Relaxed point defects in Sr4Li4AsSb3 (Pm)

Each is one defect in a periodic cell, named by the atoms that it adds and removes. Nearby atoms may have rearranged, and its site needn't be the most stable one. Unless it was free, the lattice is the bulk crystal's, which may come from another functional.

One As vacancy (As3Li16Sb12Sr16, charge +3), loosely relaxed in r2SCAN:
47
Lattice="-7.9491 0 -8.3921 7.977 0 -8.4187 7.963 -9.494 -0.0133" pbc="T T T"
Sr 7.885 -6.934 -14.377
Sr -0.078 -2.568 -14.37
As 2.196 -4.727 -13.448
Li 5.149 -4.772 -13.213
Li -2.798 -0.001 -13.194
Li 2.744 -7.135 -12.061
Li 2.821 -2.715 -11.91
Sb 5.678 -2.333 -11.895
Sb 5.77 -7.124 -11.834
Sb -2.188 -2.375 -11.817
Sr 8.028 -4.735 -10.964
Sr 0.06 -4.76 -10.944
Sr 7.824 -9.492 -10.692
Sr 4.078 -4.815 -10.104
Sr -3.963 -0.007 -10.122
Sr 4.15 -0.005 -10.008
Sb 9.768 -7.148 -9.276
Sb 1.803 -2.355 -9.258
Sb 1.764 -7.137 -9.173
Li 6.726 -2.339 -9.063
Li -1.238 -7.152 -9.048
Li 6.719 -7.065 -9.031
Li -1.251 -2.421 -9.012
Li -6.976 -0.01 -8.04
Li 9.265 -4.78 -7.796
Li 1.299 -4.732 -7.778
Li 1.356 -0.006 -7.684
Sb 6.151 -9.492 -7.607
Sb -1.763 -4.759 -7.608
Sb 6.193 -4.742 -7.628
Sb 6.267 -0.003 -7.486
Sr 4.03 -6.975 -6.69
Sr -3.938 -2.523 -6.67
Sr 11.896 -7.131 -6.626
Sr 3.929 -2.365 -6.614
Sr 8.009 -7.1 -5.958
Sr 0.049 -2.398 -5.943
As 2.181 -4.77 -5.035
As 2.194 -0.002 -5.03
Li 5.577 -9.492 -4.915
Li 5.13 -4.72 -4.804
Li 2.732 -2.375 -3.653
Sb 5.662 -7.164 -3.491
Li 2.821 -6.781 -3.502
Sr 0.097 0 -2.65
Sr 4.063 -4.686 -1.692
Sb 1.753 -2.37 -0.767

One As vacancy (As3Li16Sb12Sr16, charge +1), relaxed in r2SCAN:
47
Lattice="-7.9491 0 -8.3921 7.977 0 -8.4187 7.963 -9.494 -0.0133" pbc="T T T"
Sr 7.962 -7.042 -14.352
Sr 0.002 -2.461 -14.356
As 2.208 -4.738 -13.451
Li 5.159 -9.491 -13.23
Li 5.154 -4.761 -13.234
Li 2.728 -7.12 -12.064
Li 2.765 -2.497 -12.001
Sb 5.74 -2.366 -11.866
Sb 5.772 -7.125 -11.832
Sb -2.188 -2.372 -11.826
Sr 0.092 -4.747 -10.952
Sr 8.061 -4.744 -10.955
Sr 0.032 -0.007 -10.871
Sr 4.046 -4.771 -10.134
Sr -3.946 -0.002 -10.123
Sr 4.071 -0.006 -10.1
Sb 1.78 -7.126 -9.204
Sb 9.759 -7.135 -9.237
Sb 1.804 -2.372 -9.214
Li 6.722 -2.357 -9.055
Li -1.234 -7.131 -9.041
Li 6.737 -7.102 -9.031
Li -1.239 -2.387 -9.017
Li -6.823 0 -7.859
Li 9.274 -4.77 -7.754
Li 1.29 -4.743 -7.756
Li 1.31 -0.009 -7.712
Sb -1.77 -4.753 -7.595
Sb 6.19 -4.747 -7.604
Sb -1.782 -0.003 -7.584
Sb 6.215 -0.003 -7.562
Sr 3.957 -7.058 -6.651
Sr 11.881 -7.131 -6.638
Sr -4.006 -2.444 -6.632
Sr 3.915 -2.373 -6.609
Sr 8.01 -7.121 -5.941
Sr 0.049 -2.387 -5.926
As 2.195 -4.76 -4.988
As 2.197 0.001 -5.015
Li 5.35 -9.49 -4.864
Li 5.141 -4.735 -4.82
Li 2.751 -7.004 -3.594
Li 2.718 -2.365 -3.647
Sb 5.724 -7.137 -3.455
Sr 0.097 -0.003 -2.59
Sr 4.025 -4.726 -1.737
Sb 1.768 -2.369 -0.786

One As vacancy (As3Li16Sb12Sr16, charge +2, atomic moments summing to 0.2 μB), relaxed in r2SCAN:
47
Lattice="-7.9491 0 -8.3921 7.977 0 -8.4187 7.963 -9.494 -0.0133" pbc="T T T"
Sr 7.935 -7 -14.36
Sr -0.029 -2.503 -14.36
As 2.202 -4.732 -13.449
Li 5.157 -9.493 -13.218
Li 5.14 -4.766 -13.224
Li 2.739 -7.128 -12.065
Li 2.786 -2.614 -11.956
Sb 5.708 -2.349 -11.881
Sb 5.769 -7.123 -11.831
Sb -2.192 -2.375 -11.819
Sr 8.049 -4.74 -10.957
Sr 0.08 -4.754 -10.948
Sr -0.035 -0.002 -10.783
Sr 4.055 -4.792 -10.117
Sr -3.964 -0.003 -10.119
Sr 4.09 -0.005 -10.06
Sb 9.763 -7.138 -9.256
Sb 1.771 -7.131 -9.191
Sb 1.804 -2.368 -9.233
Li 6.726 -2.346 -9.058
Li -1.233 -7.141 -9.042
Li 6.73 -7.083 -9.031
Li -1.244 -2.404 -9.015
Li -6.91 -0.005 -7.954
Li 9.27 -4.771 -7.773
Li 1.292 -4.743 -7.767
Li 1.342 -0.008 -7.695
Sb -1.769 -4.756 -7.598
Sb 6.192 -4.743 -7.612
Sb -1.794 0 -7.59
Sb 6.235 -0.003 -7.53
Sr 3.984 -7.023 -6.668
Sr 11.887 -7.133 -6.636
Sr -3.98 -2.475 -6.65
Sr 3.92 -2.368 -6.615
Sr 8.014 -7.108 -5.954
Sr 0.054 -2.397 -5.939
As 2.189 -4.764 -5.009
As 2.195 0 -5.024
Li 5.504 -9.489 -4.893
Li 5.126 -4.727 -4.812
Li 2.727 -2.369 -3.65
Sb 5.697 -7.148 -3.471
Li 2.778 -6.891 -3.549
Sr 0.104 -0.002 -2.617
Sr 4.037 -4.71 -1.714
Sb 1.762 -2.37 -0.775

One Sb vacancy (As4Li16Sb11Sr16, charge +3), loosely relaxed in r2SCAN:
47
Lattice="-7.9491 0 -8.3921 7.977 0 -8.4187 7.963 -9.494 -0.0133" pbc="T T T"
Sr 3.82 -2.543 -14.96
Sr 7.974 -7.118 -14.356
Sr 0.021 -2.381 -14.344
As 10.238 -9.493 -13.525
As 2.206 -4.75 -13.396
Li 5.243 -9.493 -13.291
Li 5.201 -4.763 -13.199
Li 2.725 -7.064 -12.066
Li 2.725 -2.36 -12.021
Sb 5.742 -2.351 -11.902
Sb 5.781 -7.15 -11.803
Sb -2.182 -2.346 -11.785
Sr 0.187 -0.001 -11.112
Sr 0.108 -4.793 -10.985
Sr 8.068 -4.708 -10.993
Sr -4.115 -0.005 -10.387
Sr 4.03 -4.741 -10.145
Sr 4.07 -0.004 -10.05
Sb 9.667 -7.187 -9.159
Sb 1.799 -7.123 -9.21
Li 6.811 -6.929 -9.181
Li -1.139 -2.57 -9.174
Sb 1.704 -2.32 -9.147
Li -1.223 -7.109 -9.034
Li 6.737 -2.372 -9.048
Li 1.239 -4.761 -7.776
Li 9.205 -4.748 -7.787
Li -6.67 -0.004 -7.739
Sb 6.177 -4.804 -7.577
Sb -1.786 -4.688 -7.566
Li 1.701 -0.007 -7.616
Sb 6.197 -0.003 -7.582
Sr 11.937 -7.089 -6.615
Sr 3.81 -6.945 -6.551
Sr 3.963 -2.408 -6.601
Sr 8.075 -7.015 -5.875
Sr 0.122 -2.48 -5.864
As 2.185 -4.748 -4.991
As 2.164 -0.001 -4.985
Li 5.192 -4.723 -4.79
Li 4.833 -9.49 -4.602
Li 2.711 -2.447 -3.657
Li 2.707 -7.144 -3.612
Sb 5.732 -7.142 -3.495
Sr 7.969 -9.492 -2.57
Sr 4.022 -4.764 -1.735
Sb 1.781 -2.378 -0.804

One Sb vacancy (As4Li16Sb11Sr16, charge +1), relaxed in r2SCAN:
47
Lattice="-7.9491 0 -8.3921 7.977 0 -8.4187 7.963 -9.494 -0.0133" pbc="T T T"
Sr 7.997 -7.107 -14.362
Sr 0.043 -2.384 -14.33
As 2.246 0 -13.457
As 2.205 -4.753 -13.406
Li 5.159 -9.488 -13.249
Li 5.17 -4.753 -13.227
Li 2.72 -7.129 -12.063
Li 2.728 -2.382 -12.045
Sb 5.763 -2.373 -11.858
Sb 5.777 -7.135 -11.833
Sb -2.193 -2.353 -11.806
Sr 8.063 -4.75 -10.961
Sr 0.153 0 -11.041
Sr 0.093 -4.747 -10.939
Sr 4.023 -4.758 -10.151
Sr 4.028 -9.491 -10.139
Sr 4.051 -0.003 -10.126
Sb 9.722 -7.153 -9.201
Sb 1.797 -7.127 -9.201
Sb 1.757 -2.348 -9.191
Li 6.749 -7.154 -9.053
Li -1.23 -7.125 -9.036
Li 6.73 -2.384 -9.036
Li -1.214 -2.339 -9.041
Li 9.237 -4.754 -7.754
Li 1.278 -4.748 -7.746
Li -6.677 -0.005 -7.715
Li 1.441 -0.009 -7.717
Sb 6.181 -4.786 -7.575
Sb -1.775 -4.706 -7.613
Sb 6.189 -0.005 -7.589
Sr 3.879 -7.068 -6.584
Sr 11.894 -7.104 -6.638
Sr -4.083 -2.424 -6.592
Sr 3.926 -2.382 -6.616
Sr 8.021 -7.097 -5.925
Sr 0.058 -2.4 -5.908
As 10.127 -9.493 -5.034
As 2.184 -4.741 -5.009
Li 5.18 -4.731 -4.83
Li -2.917 -0.007 -4.764
Li 2.715 -2.375 -3.653
Li 2.7 -7.13 -3.642
Sb 5.75 -7.133 -3.465
Sr 0.08 -0.003 -2.55
Sr 4.011 -4.749 -1.758
Sb 1.785 -2.373 -0.802

One Sb vacancy (As4Li16Sb11Sr16, charge +2, atomic moments summing to 0.2 μB), relaxed in r2SCAN:
47
Lattice="-7.9491 0 -8.3921 7.977 0 -8.4187 7.963 -9.494 -0.0133" pbc="T T T"
Sr 8.003 -7.11 -14.361
Sr 0.048 -2.383 -14.338
As 2.257 0.001 -13.472
As 2.204 -4.752 -13.403
Li 5.193 -9.49 -13.267
Li 5.181 -4.753 -13.214
Li 2.72 -7.102 -12.062
Li 2.722 -2.375 -12.035
Sb 5.752 -2.361 -11.876
Sb 5.779 -7.139 -11.821
Sb -2.188 -2.355 -11.798
Sr 0.167 -0.001 -11.07
Sr 0.104 -4.765 -10.961
Sr 8.071 -4.732 -10.979
Sr 4.016 -4.751 -10.152
Sr -4.015 -0.002 -10.232
Sr 4.052 -0.004 -10.098
Sb 9.696 -7.168 -9.181
Sb 1.796 -7.124 -9.206
Sb 1.731 -2.331 -9.167
Li 6.774 -7.04 -9.119
Li -1.187 -2.45 -9.109
Li -1.223 -7.121 -9.036
Li 6.737 -2.378 -9.042
Li 1.263 -4.753 -7.76
Li 9.224 -4.752 -7.77
Li -6.671 -0.005 -7.725
Li 1.605 -0.007 -7.66
Sb 6.18 -4.794 -7.578
Sb -1.78 -4.702 -7.595
Sb 6.189 -0.004 -7.585
Sr 11.904 -7.09 -6.621
Sr 3.834 -7.019 -6.574
Sr -4.127 -2.471 -6.575
Sr 3.936 -2.402 -6.602
Sr 8.053 -7.063 -5.904
Sr 0.093 -2.435 -5.891
As 2.184 -4.744 -5.002
As 2.165 0 -5.002
Li 5.187 -4.733 -4.813
Li -3.033 -0.001 -4.679
Li 2.71 -2.405 -3.652
Li 2.701 -7.137 -3.629
Sb 5.743 -7.139 -3.477
Sr 0.061 -0.002 -2.555
Sr 4.007 -4.753 -1.752
Sb 1.781 -2.376 -0.803

One Li vacancy (As4Li15Sb12Sr16, charge -1), loosely relaxed in r2SCAN:
47
Lattice="-7.9491 0 -8.3921 7.977 0 -8.4187 7.963 -9.494 -0.0133" pbc="T T T"
Sr 8.038 -7.123 -14.304
Sr 0.023 -2.379 -14.327
As 2.182 -0.131 -13.461
As 2.216 -4.761 -13.391
Li 5.161 -9.492 -13.244
Li 5.162 -4.741 -13.243
Li 2.725 -7.13 -12.056
Li 2.725 -2.407 -12.083
Sb 5.773 -7.123 -11.841
Sb -2.187 -2.37 -11.821
Sb 5.778 -2.379 -11.83
Sr 8.078 -9.462 -10.981
Sr 8.078 -4.778 -10.981
Sr 0.097 -4.748 -10.928
Sr 11.927 -9.356 -10.322
Sr 4.059 -4.755 -10.127
Sr -3.901 -0.002 -10.11
Sb 1.801 -2.353 -9.235
Sb 1.832 -7.125 -9.147
Sb 9.696 -7.126 -9.108
Li -1.215 -7.115 -9.013
Li 6.682 -7.115 -9.003
Li -1.258 -2.365 -9.034
Li 6.702 -2.374 -9.046
Li 1.3 -4.725 -7.715
Li 9.241 -4.749 -7.728
Li -6.662 -0.035 -7.695
Li 1.275 -0.013 -7.714
Sb 14.13 -9.485 -7.641
Sb -1.8 -4.754 -7.615
Sb 6.16 -4.745 -7.58
Sb -1.797 -0.004 -7.567
Sr 11.905 -7.12 -6.64
Sr -4.04 -2.398 -6.626
Sr 3.919 -2.343 -6.643
Sr 3.845 -7.124 -6.349
Sr 8.008 -7.123 -5.953
Sr 0.012 -2.377 -5.919
As 2.167 -4.615 -5.055
As 10.162 -9.481 -5.004
Li 5.23 -4.698 -4.865
Li -2.718 -0.041 -4.85
Li 2.717 -2.355 -3.678
Sb 5.887 -7.126 -3.46
Sr 0.086 -0.002 -2.517
Sr 3.952 -4.89 -1.896
Sb 1.788 -2.402 -0.822

One Sr vacancy (As4Li16Sb12Sr15, charge -2), relaxed in r2SCAN:
47
Lattice="-7.9491 0 -8.3921 7.977 0 -8.4187 7.963 -9.494 -0.0133" pbc="T T T"
Sr 8.122 -7.124 -14.356
Sr 0.044 -2.364 -14.306
As 2.209 -4.761 -13.404
As 2.143 -0.105 -13.333
Li 5.156 -9.48 -13.202
Li 5.155 -4.75 -13.202
Li 2.685 -7.127 -12.048
Li 2.718 -2.434 -12.03
Sb 5.801 -7.121 -11.84
Sb -2.206 -2.384 -11.829
Sb 5.767 -2.374 -11.845
Sr 0.096 -4.763 -10.94
Sr 8.061 -4.746 -10.902
Sr 0.102 -0.004 -10.886
Sr 11.982 -9.482 -10.242
Sr 4.06 -9.437 -10.055
Sr 4.066 -4.813 -10.05
Sb 1.762 -7.128 -9.226
Sb 9.776 -7.124 -9.189
Sb 1.836 -2.403 -9.176
Li -1.215 -7.119 -9.015
Li 6.64 -7.116 -8.989
Li -1.238 -2.403 -9.022
Li 6.733 -2.336 -9.026
Li 1.441 -9.467 -7.672
Li 1.45 -4.792 -7.669
Li 9.262 -4.74 -7.714
Li 1.301 -0.019 -7.699
Sb 14.137 -9.479 -7.598
Sb -1.793 -4.765 -7.576
Sb 6.269 -4.692 -7.626
Sb -1.702 -0.051 -7.619
Sr 11.883 -7.12 -6.624
Sr -4.005 -2.371 -6.564
Sr 3.957 -2.371 -6.576
Sr 7.918 -7.123 -5.972
Sr 0.032 -2.394 -5.911
Li 4.892 -9.139 -5.136
Li 4.893 -5.091 -5.128
As 10.154 -9.479 -5.019
As 2.126 -4.646 -4.931
Li 2.918 -7.129 -4.071
Li 2.701 -2.333 -3.622
Sb 5.791 -7.123 -3.399
Sr 8.045 -9.484 -2.555
Sr 4.006 -4.771 -1.82
Sb 1.821 -2.347 -0.773

One interstitial As atom (As5Li16Sb12Sr16, charge +1), relaxed in r2SCAN:
49
Lattice="-7.9491 0 -8.3921 7.977 0 -8.4187 7.963 -9.494 -0.0133" pbc="T T T"
Sr 8.074 -7.194 -14.39
Sr -0.026 -2.234 -14.326
As 1.633 -4.78 -13.664
Li 6.041 -4.711 -13.473
As 2.204 -0.031 -13.372
Li 5.085 -9.423 -13.247
As 3.797 -4.753 -12.657
Li 2.634 -7.145 -11.952
Sb 5.763 -7.047 -11.85
Li 2.684 -2.364 -11.929
Sb 5.829 -2.382 -11.823
Sb -2.221 -2.326 -11.816
Sr 0.068 -4.741 -10.861
Sr 8.111 -4.725 -10.932
Sr 0.102 -0.021 -10.901
Sr 11.996 -9.48 -10.141
Sr -3.946 -0.002 -10.12
Sr 4.073 -4.722 -9.747
Sb 9.738 -7.119 -9.234
Sb 1.803 -2.351 -9.155
Sb 1.808 -7.123 -9.144
Li -1.267 -7.13 -9.036
Li 6.726 -7.088 -8.996
Li 6.749 -2.368 -8.989
Li -1.277 -2.335 -9.041
Li 9.11 -4.752 -7.839
Li 9.352 -9.454 -7.74
Sb -1.703 -4.734 -7.716
Li 1.26 -4.739 -7.667
Li -6.559 -0.031 -7.696
Sb 14.107 -9.461 -7.599
Sb -1.822 -0.018 -7.591
Sb 6.253 -4.74 -7.463
Sr 11.885 -6.977 -6.644
Sr -4.026 -2.489 -6.598
Sr 3.927 -7.124 -6.532
Sr 3.927 -2.346 -6.533
Sr 0.099 -2.27 -5.972
Sr 7.902 -7.261 -5.943
As 10.148 -9.439 -4.983
As 2.147 -4.735 -4.994
Li 5.261 -4.732 -4.802
Li -2.86 -0.038 -4.813
Li 2.681 -7.144 -3.616
Li 2.672 -2.347 -3.619
Sb 5.737 -7.143 -3.414
Sr 8.057 -9.459 -2.494
Sr 3.997 -4.739 -1.788
Sb 1.777 -2.363 -0.788

One interstitial As atom (As5Li16Sb12Sr16, charge +3), loosely relaxed in r2SCAN:
49
Lattice="-7.9491 0 -8.3921 7.977 0 -8.4187 7.963 -9.494 -0.0133" pbc="T T T"
Sr 7.938 -6.964 -14.365
Sr -0.026 -2.482 -14.348
As 9.827 -9.456 -13.422
As 2.187 -4.68 -13.399
Li 5.058 -4.684 -13.299
Li 5.453 -9.478 -13.249
Li 2.619 -7.101 -12.057
Li 2.595 -2.347 -12.039
Sb 5.721 -7.061 -11.885
Sb 5.711 -2.219 -11.872
Sb -2.234 -2.396 -11.842
Sr 8.029 -4.771 -10.9
Sr 0.085 -4.688 -10.889
Sr 7.958 -9.468 -10.828
Sr 3.992 -9.474 -10.254
Sr 3.987 -4.733 -10.201
Sr 11.977 -9.474 -9.835
Sb 1.754 -7.1 -9.212
Sb 9.744 -7.093 -9.193
Sb 1.777 -2.353 -9.183
Li 6.618 -7.056 -9.099
Li -1.323 -2.396 -9.089
Li -1.274 -7.112 -8.978
Li 6.686 -2.335 -8.999
Sb 6.245 -9.474 -7.812
Li 1.441 -4.776 -7.754
Li 9.408 -4.677 -7.758
Li 1.221 -9.473 -7.742
Li 9.182 -9.474 -7.67
Sb 6.115 -4.718 -7.662
Sb -1.838 -4.737 -7.641
Sb 14.213 -9.472 -7.544
Sr 3.977 -7.139 -6.722
Sr -3.985 -2.289 -6.704
Sr 11.893 -7.111 -6.563
Sr 3.911 -2.321 -6.551
Sr 8.049 -6.923 -6.064
Sr 0.087 -2.55 -6.046
Li -1.291 -0.013 -5.164
As 9.882 -9.481 -5.019
As 2.181 -4.767 -4.984
Li 5.054 -4.758 -4.887
As 4.262 -9.442 -4.55
Li 2.579 -7.09 -3.622
Li 2.591 -2.365 -3.643
Sb 5.682 -7.209 -3.468
Sr 8.072 -9.472 -2.417
Sr 3.98 -4.719 -1.776
Sb 1.732 -2.347 -0.804

One interstitial As atom (As5Li16Sb12Sr16, charge -1), loosely relaxed in r2SCAN:
49
Lattice="-7.9491 0 -8.3921 7.977 0 -8.4187 7.963 -9.494 -0.0133" pbc="T T T"
Sr 3.887 -2.499 -14.923
Sr 7.846 -7.465 -14.411
Sr -0.046 -2.352 -14.361
As 10.109 -9.484 -13.399
As 2.005 -4.747 -13.416
Li 6.138 -4.733 -13.329
Li -2.937 -0.054 -13.262
Li 2.563 -2.335 -12.053
Li 2.559 -7.162 -12.05
Sb 5.731 -7.126 -11.866
Sb 5.71 -2.369 -11.872
Sb -2.155 -2.313 -11.789
Sr 8.208 -4.752 -11.009
Sr 0.036 -4.747 -10.986
Sr 8.022 -9.452 -10.881
Sr 3.982 -4.749 -10.315
Sr 3.981 -9.447 -10.166
Sr 3.997 -0.052 -10.158
Sb 1.734 -7.147 -9.257
Sb 1.743 -2.35 -9.256
Li 6.601 -7.062 -9.066
Sb 9.738 -7.135 -9.139
Li 6.613 -2.426 -9.065
Li -1.312 -7.148 -9.043
Li -1.318 -2.336 -9.037
Li 0.973 -4.752 -8.033
Li 9.493 -9.476 -7.715
Li 9.156 -4.753 -7.723
Li -6.493 -0.036 -7.7
Sb 5.985 -9.404 -7.623
Sb -1.862 -4.75 -7.642
Sb 6.08 -4.748 -7.626
Sb 6.003 -0.092 -7.616
Sr 11.846 -6.989 -6.521
Sr 3.701 -6.921 -6.544
Sr 3.698 -2.582 -6.537
Sr 7.906 -7.15 -5.978
Sr -0.134 -2.006 -5.988
As 0.89 -4.73 -5.649
As 2.148 -0.013 -4.967
Li 4.995 -9.431 -4.875
Li 5.421 -4.745 -4.81
As 2.904 -4.765 -4.353
Li 2.775 -7.207 -3.501
Li 2.781 -2.328 -3.488
Sb 5.805 -7.19 -3.403
Sr 0.049 -0.048 -2.478
Sr 4.041 -4.754 -1.65
Sb 1.75 -2.368 -0.731

One interstitial As atom (As5Li16Sb12Sr16, charge -3), relaxed in r2SCAN:
49
Lattice="-7.9491 0 -8.3921 7.977 0 -8.4187 7.963 -9.494 -0.0133" pbc="T T T"
As 2.324 -2.355 -16.241
Sr 8.129 -7.377 -14.362
Sr 0.252 -2.385 -14.148
Li 5.081 -4.89 -13.084
Li -2.911 -0.056 -13.131
As 10.257 -9.393 -13.008
As 2.288 -4.83 -13.045
Li 2.801 -7.238 -11.961
Li 2.704 -2.379 -11.888
Sb 5.725 -7.272 -11.772
Sb -2.181 -2.38 -11.709
Sb 5.681 -2.387 -11.669
Sr 7.993 -4.958 -11.398
Sr 8.058 -9.478 -10.814
Sr 0.098 -4.768 -10.811
Sr 11.944 -9.461 -10.138
Sr 3.984 -4.79 -10.126
Sr -4.075 -0.301 -9.827
Sb 1.77 -7.246 -9.176
Sb 9.729 -7 -9.15
Sb 1.759 -2.378 -9.11
Li 6.745 -2.384 -9.13
Li -1.229 -7.177 -8.985
Li 6.727 -7.077 -8.987
Li -1.179 -2.374 -8.846
Li 8.896 -4.41 -8.313
Li -7.049 -0.347 -8.331
Li 9.261 -9.43 -7.671
Li 1.293 -4.831 -7.658
Sb 6.179 -0.06 -7.551
Sb 6.172 -4.719 -7.548
Sb 6.293 -9.433 -7.443
Sb -1.667 -4.827 -7.409
Sr 3.991 -2.383 -6.737
Sr 3.915 -7.169 -6.602
Sr 11.896 -7.103 -6.601
Sr -3.568 -2.372 -6.131
Sr 8.116 -6.89 -5.953
Sr 0.166 -2.382 -5.772
As 10.25 -9.426 -5.21
As 2.291 -4.843 -5.194
Li 5.08 -9.349 -4.671
Li 5.039 -4.712 -4.735
Li 2.878 -2.405 -3.956
Li 2.807 -6.994 -3.548
Sb 5.718 -6.983 -3.339
Sr 7.975 -9.316 -3.019
Sb 1.259 -2.383 -2.003
Sr 3.869 -4.456 -1.409

One interstitial As atom (As5Li16Sb12Sr16, charge -2, atomic moments summing to 0.3 μB), loosely relaxed in r2SCAN:
49
Lattice="-7.9491 0 -8.3921 7.977 0 -8.4187 7.963 -9.494 -0.0133" pbc="T T T"
As 2.372 -2.342 -16.351
Sr 8.115 -7.363 -14.359
Sr 0.236 -2.382 -14.17
Li 5.081 -4.89 -13.084
As 2.287 -4.824 -13.059
Li -2.906 -0.05 -13.138
As 10.255 -9.424 -13.044
Li 2.8 -7.235 -11.968
Li 2.702 -2.387 -11.863
Sb 5.725 -7.272 -11.767
Sb -2.179 -2.379 -11.726
Sb 5.697 -2.386 -11.69
Sr 7.987 -4.976 -11.369
Sr 8.057 -9.485 -10.821
Sr 0.093 -4.763 -10.819
Sr 11.942 -9.456 -10.136
Sr 3.986 -4.798 -10.119
Sr -4.043 -0.266 -9.856
Sb 1.772 -7.242 -9.177
Sb 9.731 -7.006 -9.164
Sb 1.763 -2.382 -9.111
Li 6.727 -2.381 -9.131
Li -1.239 -7.158 -8.978
Li 6.721 -7.087 -8.984
Li -1.196 -2.376 -8.856
Li 8.935 -4.45 -8.255
Li -7.019 -0.298 -8.258
Li 9.256 -9.436 -7.67
Li 1.286 -4.83 -7.658
Sb 6.187 -4.714 -7.553
Sb 6.185 -0.055 -7.558
Sb 6.285 -9.447 -7.436
Sb -1.677 -4.815 -7.417
Sr 3.989 -2.381 -6.728
Sr 3.922 -7.164 -6.599
Sr 11.895 -7.103 -6.601
Sr -3.617 -2.383 -6.121
Sr 8.106 -6.903 -5.957
Sr 0.167 -2.384 -5.8
As 10.236 -9.435 -5.188
As 2.282 -4.828 -5.172
Li 5.07 -9.356 -4.678
Li 5.041 -4.71 -4.745
Li 2.887 -2.388 -3.935
Li 2.803 -7.013 -3.556
Sb 5.713 -6.986 -3.351
Sr 7.961 -9.293 -2.969
Sb 1.26 -2.386 -1.927
Sr 3.896 -4.488 -1.451

One interstitial Sb atom (As4Li16Sb13Sr16, charge +1), loosely relaxed in r2SCAN:
49
Lattice="-7.9491 0 -8.3921 7.977 0 -8.4187 7.963 -9.494 -0.0133" pbc="T T T"
Sr 3.866 -2.933 -14.933
Sr 7.947 -7.092 -14.352
Sr -0.043 -2.416 -14.321
As 2.064 -4.822 -13.321
Sb 10.201 -9.471 -13.249
Li 5.457 -4.83 -13.175
Li -2.808 -0.001 -13.174
Li 2.635 -7.129 -12.009
Li 2.66 -2.498 -11.941
Sb 5.767 -7.147 -11.79
Sb 5.722 -2.402 -11.844
Sb -2.222 -2.343 -11.757
Sr 8.023 -4.76 -10.931
Sr 0.007 -4.732 -10.892
Sr 7.928 -9.486 -10.779
Sr 4 -4.764 -10.172
Sr 3.941 -9.468 -10.111
Sr 4.049 -0.003 -10.109
Sb 1.696 -7.06 -9.248
Sb 9.727 -7.131 -9.15
Sb 1.742 -2.346 -9.133
Li -1.277 -7.151 -9.038
Li 6.682 -7.024 -8.985
Li -1.305 -2.406 -8.951
Li 6.681 -2.351 -9.048
Li 1.136 -9.484 -7.924
Li 9.114 -4.772 -7.755
Li 1.209 -4.727 -7.743
Li 9.474 -9.483 -7.601
Sb -1.755 -4.81 -7.588
Sb 6.159 -4.687 -7.594
Sb 6.152 0 -7.56
Sb 6.339 -9.441 -7.547
As -4.286 -0.143 -7.073
Sr 3.871 -6.748 -6.628
Sr 3.913 -2.358 -6.569
Sr 11.877 -7.139 -6.55
Sr 7.965 -7.067 -5.855
Sr 0.031 -2.396 -5.87
As 10.143 -9.484 -4.96
As 2.132 -4.689 -4.954
Li 5.197 -4.68 -4.758
Li -2.761 -0.024 -4.844
Li 2.714 -6.977 -3.557
Li 2.671 -2.358 -3.608
Sb 5.688 -7.114 -3.43
Sr 0.015 -0.002 -2.577
Sr 3.998 -4.726 -1.713
Sb 1.679 -2.422 -0.817

One interstitial Sb atom (As4Li16Sb13Sr16, charge +3), relaxed in r2SCAN:
49
Lattice="-7.9491 0 -8.3921 7.977 0 -8.4187 7.963 -9.494 -0.0133" pbc="T T T"
Sr 3.974 -2.837 -14.795
Sr 7.968 -7.072 -14.332
Sr -0.03 -2.429 -14.315
Sb 2.266 -0.015 -13.353
As 2.111 -4.798 -13.31
Li 5.49 -4.836 -13.158
Li -2.701 0.001 -13.247
Li 2.614 -7.099 -12.025
Li 2.647 -2.525 -11.917
Sb 5.793 -7.136 -11.8
Sb -2.209 -2.36 -11.771
Sb 5.77 -2.403 -11.817
Sr 8.053 -4.775 -10.872
Sr 0.036 -4.719 -10.875
Sr -0.013 -0.006 -10.752
Sr 3.945 -9.478 -10.379
Sr 4.01 -4.764 -10.155
Sr 4.039 -0.009 -10.125
Sb 1.745 -7.114 -9.172
Sb 9.717 -7.147 -9.151
Sb 1.748 -2.348 -9.133
Li -1.32 -7.163 -9.02
Li 6.629 -7.07 -9.015
Li -1.321 -2.418 -8.984
Li 6.615 -2.328 -9.02
Li 0.802 -9.462 -7.937
Li 9.228 -4.784 -7.657
Li 1.256 -4.713 -7.682
Li 9.596 -9.491 -7.615
Sb 14.06 -9.489 -7.561
Sb -1.735 -4.79 -7.589
Sb 6.207 -4.718 -7.605
Sb -1.889 -0.008 -7.546
As -4.63 -0.085 -7.423
Sr 3.907 -2.383 -6.553
Sr 11.867 -7.112 -6.541
Sr 3.905 -6.727 -6.501
Sr 7.978 -7.11 -5.893
Sr 0.05 -2.377 -5.889
As 10.136 -9.489 -4.956
As 2.157 -4.69 -4.922
Li 5.215 -9.485 -4.836
Li 5.277 -4.671 -4.737
Li 2.665 -2.406 -3.635
Li 2.714 -6.978 -3.534
Sb 5.725 -7.104 -3.407
Sr 8.001 -9.49 -2.613
Sr 4.005 -4.732 -1.696
Sb 1.74 -2.356 -0.669
